Relaxed structures: amorphous Fe64B17Nb10C9

A learned potential made each cell by melting and quenching, and DFT then relaxed it at 0 K.

A cell of the glass, with its volume free (B16C9Fe62Nb10), relaxed in r2SCAN:
97
Lattice="10.1484 0 0 0 10.1484 0 0 0 10.1484" pbc="T T T"
Fe 9.458 5.597 0.226
Fe 8.432 1.725 0.294
B 4.922 3.45 0.362
Fe 7.026 4.106 0.354
C 2.023 2.33 0.677
Fe 3.032 4.053 0.673
Fe 3.429 6.572 0.878
B 5.311 9.95 0.88
Fe 9.349 9.78 0.99
B 7.781 8.406 1.135
Fe 3.532 8.976 1.131
Fe 3.693 1.456 1.206
Fe 7.385 6.464 1.272
Fe 0.456 1.485 1.739
Fe 9.917 7.614 1.666
Fe 9.175 3.673 1.77
Fe 5.272 5.216 1.806
Fe 1.301 5.702 1.929
Fe 7.052 0.031 2.092
B 2.068 7.646 2.105
Fe 5.648 8.034 2.239
Nb 6.365 2.717 2.314
Fe 1.574 3.353 2.305
C 3.141 4.938 2.311
Fe 1.492 9.57 2.279
C 7.274 4.78 2.445
Fe 4.855 0.56 3.009
Fe 8.531 1.542 3.037
Fe 3.997 3.247 2.968
Fe 9.034 5.826 2.967
Fe 8.208 8.198 3.153
C 0.189 4.471 3.366
Fe 3.52 8.898 3.602
Fe 2.441 1.34 3.689
Nb 3.655 6.458 3.708
Fe 10.144 0.07 3.938
Fe 6.69 6.375 4.014
C 8.141 9.975 3.978
Nb 0.808 7.514 4.147
Fe 0.317 2.667 4.269
Nb 8.089 3.823 4.316
Fe 2.124 4.425 4.258
Fe 5.331 4.435 4.577
B 1.927 9.662 4.627
Nb 6.241 9.25 4.695
B 8.724 6.806 4.818
Fe 5.852 2 4.924
Fe 10.132 5.212 5.323
Fe 3.528 2.686 5.383
C 1.987 6.103 5.362
Fe 8.88 8.766 5.465
Fe 3.819 0.096 5.759
Nb 8.357 1.043 5.839
B 8.028 5.567 5.812
Fe 4.996 7.314 5.841
B 0.75 9.231 5.802
Fe 2.645 8 5.945
Fe 1.136 1.158 6.013
B 9.581 3.15 6.114
Fe 3.612 5.275 6.207
C 6.157 0.532 6.257
B 5.189 3.562 6.443
Fe 7.287 3.252 6.676
Fe 6.218 5.351 6.749
Fe 7.519 7.352 6.762
Nb 1.538 3.674 7.114
B 2.849 1.679 7.183
Fe 4.954 1.569 7.347
Fe 1.555 6.27 7.284
B 3.774 3.321 7.39
Fe 10.106 8.103 7.357
Fe 5.983 9.091 7.536
B 8.202 9.177 7.675
Fe 1.995 9.668 7.663
Nb 9.123 5.027 7.84
B 5.589 7.034 7.854
Fe 9.477 2.349 7.989
Fe 7.217 1.143 8.093
Fe 3.589 7.84 8.126
B 1.308 1.548 8.171
Fe 5.751 3.468 8.544
Fe 9.695 0.102 8.693
B 7.719 3.098 8.803
Nb 4.1 5.275 8.777
C 0.136 6.63 8.756
Fe 3.225 2.434 9.146
Fe 6.881 5.96 9.05
Fe 4.207 10.1 9.12
Fe 8.628 7.748 9.374
Fe 1.561 5.392 9.519
C 8.885 3.683 9.727
Fe 7.107 9.638 9.719
Fe 0.679 3.175 9.772
Fe 5.414 7.755 9.94
Nb 1.355 8.062 9.866
Fe 1.65 0.514 9.992
Fe 5.85 1.59 10.061

A cell of the glass, with its volume free (B18C9Fe66Nb10), relaxed in r2SCAN:
103
Lattice="10.3708 0 0 0 10.3708 0 0 0 10.3708" pbc="T T T"
Fe 9.707 4.953 0.087
B 5.894 5.077 0.267
Fe 5.797 9.291 0.324
Fe 7.821 1.514 0.399
Nb 0.841 2.599 0.714
Fe 5.539 2.944 0.742
Fe 0.737 8.968 0.811
C 9.066 3.255 0.968
Fe 1.795 5.169 1.07
Fe 3.407 1.884 1.342
Fe 3.465 9.71 1.296
B 0.097 0.395 1.419
Fe 10.016 6.844 1.55
B 3.474 4.013 1.594
C 6.703 8.14 1.573
Nb 8.457 9.388 1.554
Fe 5.598 6.597 1.729
Fe 2.283 7.48 1.738
Fe 5.671 0.731 1.804
B 5.094 4.705 1.796
Nb 7.593 4.615 2.026
C 7.534 0.821 2.293
Fe 1.76 0.611 2.523
Fe 10.164 4.251 2.501
Nb 9.342 1.837 2.806
Fe 3.514 5.755 2.94
B 1.204 5.674 2.96
Fe 4.651 3.181 3.14
Fe 7.598 7.276 3.062
C 9.476 8.015 3.078
Nb 5.082 8.512 3.103
Nb 2.075 3.252 3.287
Fe 6.725 2.258 3.379
C 3.095 7.67 3.474
Fe 4.064 0.775 3.58
Fe 10.344 9.787 3.58
Fe 5.655 5.256 3.926
Fe 9.588 6.003 3.9
Fe 1.033 7.539 4.01
Fe 7.318 0.049 4.061
Fe 2.579 9.362 4.204
B 7.583 5.679 4.344
Fe 8.032 3.686 4.623
C 6.849 8.713 4.606
B 5.737 3.348 4.894
Fe 8.871 8.203 4.968
Fe 1.645 1.092 5.124
Fe 1.666 5.404 5.132
Fe 3.696 7.026 5.226
C 2.364 3.228 5.311
Fe 6.313 7.088 5.317
Fe 9.092 1.008 5.441
Nb 0.13 3.39 5.413
Fe 3.958 4.48 5.473
Fe 5.203 9.58 5.503
C 3.506 0.273 5.565
Fe 4.154 2.088 5.648
B 10.357 6.88 5.779
Fe 6.722 1.881 6.042
Fe 0.401 9.274 6.005
Fe 8.64 5.8 6.1
Fe 6.544 4.63 6.303
B 5.028 5.965 6.548
Fe 7.773 9.641 6.482
Fe 2.863 9.188 6.639
Fe 1.649 7.183 6.861
Fe 8.682 3.265 7.03
Fe 2.311 3.263 7.178
Fe 0.212 1.015 7.39
Fe 4.556 7.709 7.425
Fe 6.964 7.404 7.487
C 0.366 3.194 7.639
Fe 0.158 5.326 7.563
Fe 2.859 0.948 7.703
Fe 3.23 5.624 7.722
Fe 9.504 7.766 7.658
Nb 5.62 0.077 7.847
Fe 4.679 2.978 7.946
B 6.789 3.34 7.925
Fe 8.078 1.21 8.123
Fe 8.15 5.234 8.291
Fe 5.666 5.353 8.484
B 2.723 7.758 8.498
Fe 1.033 9.149 8.502
B 1.184 2.228 8.754
B 5.767 8.266 8.983
B 6.331 2.101 9.15
Fe 7.754 9.33 9.09
Fe 3.81 9.362 9.09
Fe 9.574 2.899 9.184
Fe 1.554 4.358 9.215
B 2.801 2.371 9.337
B 9.506 6.565 9.3
Fe 1.127 6.858 9.613
Fe 9.765 0.165 9.689
Fe 4.541 1.164 9.833
Fe 7.423 3.73 9.896
Fe 3.767 4.079 9.938
B 9.534 8.242 9.947
Fe 1.985 0.447 10.078
Nb 4.076 6.783 10.182
B 2.397 8.477 10.17
Nb 7.421 6.917 10.301

A cell of the glass, with its volume free (B16C9Fe62Nb10), relaxed in r2SCAN:
97
Lattice="10.1624 0 0 0 10.1624 0 0 0 10.1624" pbc="T T T"
Fe 8.574 4.556 0.008
Nb 4.714 2.367 0.144
C 6.442 4.426 0.137
Fe 6.718 8.385 0.216
Fe 6.976 0.844 0.273
Fe 2.87 4.657 0.421
Fe 4.592 9.464 0.425
Fe 4.489 6.803 0.526
Nb 1.302 7.529 0.519
Nb 0.684 2.898 0.801
Fe 2.458 0.5 0.861
B 9.581 6.026 1.179
Fe 7.338 2.948 1.343
Fe 8.927 8.168 1.337
Fe 5.072 4.49 1.503
Nb 9.295 0.752 1.627
Nb 7.158 6.091 1.636
B 6.194 9.807 1.765
Fe 1.034 5.077 2.155
Fe 4.411 0.818 2.38
Fe 3.202 5.975 2.373
Fe 2.983 8.698 2.424
Fe 3.002 3.105 2.451
Fe 9.042 4.317 2.55
B 5.222 2.754 2.619
Fe 5.355 8.11 2.588
Fe 0.422 8.909 2.728
B 5.157 6.064 2.823
Fe 1.605 0.794 2.995
Fe 6.798 1.206 3.022
Fe 7.614 8.98 3.156
B 8.456 2.401 3.26
Fe 9.289 6.746 3.337
Fe 6.774 3.821 3.55
C 7.82 5.448 3.568
Fe 1.462 6.941 3.71
Fe 0.322 2.812 3.796
Fe 4.603 4.433 4.067
B 0.285 5.017 4.145
Fe 9.353 0.241 4.288
Fe 2.284 4.63 4.326
Fe 4.563 9.614 4.296
Fe 3.893 7.031 4.409
C 6.282 8.375 4.415
Fe 6.446 6.369 4.518
C 9.982 8.288 4.548
Fe 2.766 2.061 4.682
C 0.926 1.127 4.847
Fe 5.167 2.064 4.78
Fe 8.69 4.605 5.085
Nb 1.805 9.101 5.089
Fe 7.58 2.306 5.214
Fe 8.203 7.934 5.553
Fe 0.068 6.599 5.724
Nb 6.828 0.064 5.75
Fe 0.71 3.992 6.098
Fe 5.577 8.11 6.129
Fe 9.65 1.78 6.204
Fe 3.747 3.808 6.152
Fe 2.277 6.211 6.215
Fe 6.343 4.274 6.31
B 3.574 7.841 6.381
Fe 1.794 0.975 6.639
Fe 4.595 5.902 6.601
Fe 3.997 9.959 6.561
B 3.628 1.832 6.658
Fe 9.694 9.567 6.768
B 8.182 3.223 6.939
B 6.562 6.491 6.873
Fe 5.464 2.203 7.401
C 0.799 2.406 7.41
Nb 8.66 5.516 7.47
B 9.351 7.706 7.475
B 0.994 5.285 7.632
Fe 7.402 8.19 7.866
Fe 2.131 8.624 7.85
Fe 8.002 1.181 7.977
B 0.597 6.887 8.178
Nb 2.414 3.419 8.259
Fe 5.625 10.063 8.319
Fe 9.68 3.292 8.408
Fe 4.895 7.624 8.367
Fe 3.346 0.958 8.603
Fe 2.767 6.287 8.624
B 0.228 8.536 8.643
Fe 4.802 4.674 8.747
C 3.826 9.331 8.73
Fe 7.093 3.284 8.795
Nb 0.639 0.877 8.987
C 7.288 9.772 8.998
Fe 6.648 6.061 9.093
Fe 8.947 6.982 9.545
Fe 0.632 5.261 9.642
B 3.222 8.204 9.644
Fe 8.967 9.565 9.615
B 8.736 2.193 9.891
C 2.479 2.121 9.98

A cell of the glass, with its volume free (B18C9Fe66Nb10), relaxed in r2SCAN:
103
Lattice="10.3418 0 0 0 10.3418 0 0 0 10.3418" pbc="T T T"
Fe 4.478 0.973 0.081
Fe 5.287 5.522 0.18
Fe 2.659 4.97 0.261
Fe 3.468 7.382 0.253
B 6.614 2.622 0.374
C 8.212 7.066 0.387
Fe 7.572 8.96 0.601
B 10.197 1.164 0.688
Fe 0.834 3.142 0.704
Fe 4.642 3.333 0.865
Fe 8.685 2.776 0.956
Fe 9.829 8.072 0.964
B 2.859 2.022 1.086
B 0.628 9.935 1.063
B 6.812 4.357 1.151
Nb 9.581 5.452 1.254
Fe 5.093 8.713 1.312
Fe 2.888 9.987 1.392
Fe 1.525 6.953 1.588
Fe 6.418 0.912 1.77
C 1.206 4.815 1.809
Nb 6.754 6.682 1.935
Fe 9.044 10.217 1.931
B 6.873 2.942 2.123
Fe 3.919 6.155 2.315
B 3.287 8.126 2.36
Fe 2.672 3.744 2.453
Nb 1.171 1.265 2.651
Fe 5.368 4.306 2.928
Fe 4.023 1.808 2.962
Fe 1.22 8.911 2.953
Fe 7.883 4.589 3.057
Fe 6.76 9.27 3.106
Fe 8.555 1.877 3.198
Fe 0.024 3.625 3.228
B 5.026 7.847 3.264
Fe 4.249 9.798 3.345
Nb 9.217 7.501 3.537
C 5.752 0.61 3.751
Nb 1.358 5.821 3.797
B 5.144 6.248 4.008
Fe 6.418 2.423 4.081
B 9.487 5.268 4.267
Fe 9.276 10.166 4.384
Fe 3.65 5.018 4.548
Fe 3.183 7.616 4.471
C 4.574 3.251 4.58
C 7.922 8.853 4.61
C 0.76 10.272 4.568
Fe 2.337 3.031 4.719
Fe 6.729 7.343 4.686
Fe 0.154 1.881 4.993
Fe 8.457 3.533 5.02
Nb 2.704 0.067 5.144
Fe 6.972 0.072 5.284
Fe 6.149 4.714 5.333
Fe 0.885 8.297 5.278
Fe 4.763 1.353 5.423
B 8.404 1.496 5.418
B 10.138 6.512 5.632
Fe 4.979 8.901 5.58
Fe 8.184 5.849 5.721
Fe 0.249 4.358 5.788
Fe 4.679 6.551 6.167
Fe 8.748 8.271 6.27
Nb 1.965 5.945 6.632
Fe 6.791 2.407 6.659
Nb 4.077 3.695 6.821
B 7.799 4.206 6.932
Nb 0.557 0.164 6.97
Fe 1.615 2.691 7.039
Fe 9.378 2.683 7.004
Fe 2.931 8.46 7.033
C 5.03 1.764 7.265
Fe 6.754 7.175 7.298
Fe 8.292 0.536 7.439
Fe 0.489 7.94 7.649
C 4.917 8.194 7.599
Fe 3.283 0.994 7.746
Fe 9.396 5.554 7.792
C 9.322 9.265 7.835
Nb 5.91 10.207 7.843
Fe 6.139 4.95 7.971
B 2.143 9.755 8.423
B 2.719 4.768 8.46
Fe 4.036 6.479 8.463
Fe 0.794 4.132 8.645
Fe 7.8 3.149 8.84
Fe 5.444 2.659 8.944
Fe 8.595 7.743 8.907
Fe 10.037 2.011 9.121
B 4.27 4.388 9.146
Fe 3.951 9.231 9.229
Fe 1.314 6.385 9.278
Fe 2.873 2.813 9.369
Fe 5.973 7.685 9.531
Fe 9.693 9.946 9.603
B 9.446 4.067 9.74
Fe 7.693 5.417 9.734
Fe 1.721 0.81 9.923
Fe 7.568 0.86 9.886
Fe 1.475 8.639 9.931
B 5.923 9.844 10.18
